Relaxed point defects in Nb2B3 (Cmcm)

Each is one defect in a periodic cell, named by the atoms that it adds and removes. Nearby atoms may have rearranged, and its site needn't be the most stable one. Unless it was free, the lattice is the bulk crystal's, which may come from another functional.

Ag in place of one Nb atom (AgB54Nb35), relaxed in r2SCAN:
90
Lattice="0 0 9.3836 4.9624 -9.7438 0 19.8497 -19.4876 0" pbc="T T T"
B 23.169 -26.011 0.782
Ag 19.85 -23.497 0.782
B 18.165 -21.732 0.782
B 18.189 -19.937 0.782
Nb 16.536 -18.152 0.782
B 14.887 -16.352 0.782
Nb 11.552 -13.698 0.782
B 9.925 -11.994 0.782
B 6.623 -10.193 0.782
B 9.925 -10.187 0.782
Nb 4.962 -8.406 0.782
Nb 8.276 -8.409 0.782
B 6.605 -6.523 0.782
Nb 3.335 -3.955 0.782
B 1.684 -2.245 0.782
B 23.152 -26.976 2.346
Nb 21.516 -25.294 2.345
Nb 16.535 -20.829 2.35
Nb 19.85 -20.827 2.339
B 14.887 -19.042 2.349
B 18.193 -19.042 2.346
B 14.887 -17.238 2.345
Nb 13.221 -15.551 2.345
Nb 8.277 -11.085 2.35
B 6.62 -9.298 2.346
B 6.622 -7.488 2.346
B 18.154 -22.672 2.356
B 9.925 -12.958 2.351
Nb 4.962 -5.8 2.351
B 1.695 -3.185 2.356
B 23.154 -26.012 3.905
Nb 19.85 -23.445 3.896
B 18.197 -21.741 3.911
B 18.194 -19.937 3.914
Nb 16.54 -18.136 3.91
B 14.887 -16.265 3.907
Nb 11.576 -13.691 3.911
B 9.925 -11.996 3.912
B 6.618 -10.193 3.914
B 9.925 -10.183 3.911
Nb 4.962 -8.412 3.902
Nb 8.272 -8.392 3.91
B 6.621 -6.525 3.905
Nb 3.311 -3.947 3.911
B 1.653 -2.253 3.911
B 23.163 -26.977 5.474
Nb 21.5 -25.282 5.474
B 18.2 -22.701 5.474
Nb 16.532 -20.821 5.474
Nb 19.85 -20.84 5.474
B 14.887 -19.039 5.474
B 18.194 -19.042 5.474
B 14.887 -17.229 5.474
Nb 13.237 -15.539 5.474
B 9.925 -12.962 5.474
Nb 8.281 -11.077 5.474
B 6.618 -9.298 5.474
B 6.612 -7.489 5.474
Nb 4.962 -5.793 5.474
B 1.649 -3.213 5.474
B 23.154 -26.012 7.043
B 18.197 -21.741 7.037
B 18.194 -19.937 7.034
Nb 16.54 -18.136 7.037
B 14.887 -16.265 7.04
Nb 11.576 -13.691 7.037
B 9.925 -11.996 7.035
B 6.618 -10.193 7.034
B 9.925 -10.183 7.037
Nb 4.962 -8.412 7.046
Nb 8.272 -8.392 7.037
B 6.621 -6.525 7.043
Nb 3.311 -3.947 7.037
B 1.653 -2.253 7.037
Nb 19.85 -23.445 7.051
B 23.152 -26.976 8.601
Nb 21.516 -25.294 8.603
B 18.154 -22.672 8.591
Nb 16.535 -20.829 8.598
Nb 19.85 -20.827 8.608
B 14.887 -19.042 8.598
B 18.193 -19.042 8.602
B 14.887 -17.238 8.602
Nb 13.221 -15.551 8.603
B 9.925 -12.958 8.597
Nb 8.277 -11.085 8.598
B 6.62 -9.298 8.602
B 6.622 -7.488 8.601
Nb 4.962 -5.8 8.596
B 1.695 -3.185 8.591

Ag in place of one B atom (AgB53Nb36), relaxed in r2SCAN:
90
Lattice="0 0 9.3836 4.9624 -9.7438 0 19.8497 -19.4876 0" pbc="T T T"
Nb 19.85 -23.449 0.782
B 18.198 -21.745 0.782
B 18.188 -19.933 0.782
Nb 16.648 -18.034 0.782
B 14.887 -16.281 0.782
Nb 11.603 -13.725 0.782
B 9.925 -12.24 0.782
B 6.624 -10.189 0.782
Ag 9.925 -10.2 0.782
Nb 4.962 -8.388 0.782
Nb 8.165 -8.291 0.782
B 3.327 -6.51 0.782
B 6.598 -6.51 0.782
Nb 3.285 -3.981 0.782
B 1.651 -2.257 0.782
Nb 19.85 -20.838 2.346
B 18.202 -19.038 2.347
B 6.61 -9.294 2.347
B 23.172 -26.969 2.354
Nb 21.504 -25.272 2.356
B 18.211 -22.715 2.351
B 21.488 -22.715 2.351
Nb 16.65 -20.884 2.441
B 14.887 -17.209 2.371
Nb 13.233 -15.528 2.356
B 9.925 -13.002 2.361
Nb 8.163 -11.141 2.441
B 6.603 -7.481 2.354
Nb 4.962 -5.792 2.358
B 14.887 -18.927 2.552
B 23.164 -26.011 3.914
Nb 19.85 -23.448 3.919
B 18.223 -21.756 3.923
B 18.214 -19.932 3.918
Nb 16.568 -18.13 3.933
B 14.887 -16.246 3.918
Nb 11.583 -13.703 3.92
B 9.925 -11.996 3.912
B 6.599 -10.188 3.918
B 9.925 -10.191 3.942
Nb 4.962 -8.397 3.915
Nb 8.244 -8.387 3.933
B 6.61 -6.523 3.914
Nb 3.304 -3.959 3.92
B 1.627 -2.268 3.923
B 23.174 -26.965 5.474
Nb 21.508 -25.28 5.474
B 18.206 -22.709 5.474
Nb 16.564 -20.827 5.474
Nb 19.85 -20.831 5.474
B 14.887 -19.04 5.474
B 18.209 -19.038 5.474
B 14.887 -17.231 5.474
Nb 13.229 -15.537 5.474
B 9.925 -12.963 5.474
Nb 8.249 -11.083 5.474
B 6.603 -9.294 5.474
B 6.601 -7.477 5.474
Nb 4.962 -5.793 5.474
B 1.643 -3.221 5.474
B 23.164 -26.011 7.034
Nb 19.85 -23.448 7.028
B 18.223 -21.756 7.024
B 18.214 -19.932 7.029
Nb 16.568 -18.13 7.014
B 14.887 -16.246 7.03
Nb 11.583 -13.703 7.027
B 9.925 -11.996 7.035
B 6.599 -10.188 7.029
B 9.925 -10.191 7.006
Nb 4.962 -8.397 7.033
Nb 8.244 -8.387 7.014
B 6.61 -6.523 7.034
Nb 3.304 -3.959 7.027
B 1.627 -2.268 7.024
B 14.887 -18.927 8.395
Nb 16.65 -20.884 8.507
Nb 8.163 -11.141 8.507
B 23.172 -26.969 8.593
Nb 21.504 -25.272 8.591
B 18.211 -22.715 8.597
B 21.488 -22.715 8.597
Nb 19.85 -20.838 8.602
B 18.202 -19.038 8.601
B 14.887 -17.209 8.577
Nb 13.233 -15.528 8.591
B 9.925 -13.002 8.587
B 6.61 -9.294 8.601
B 6.603 -7.481 8.593
Nb 4.962 -5.792 8.589
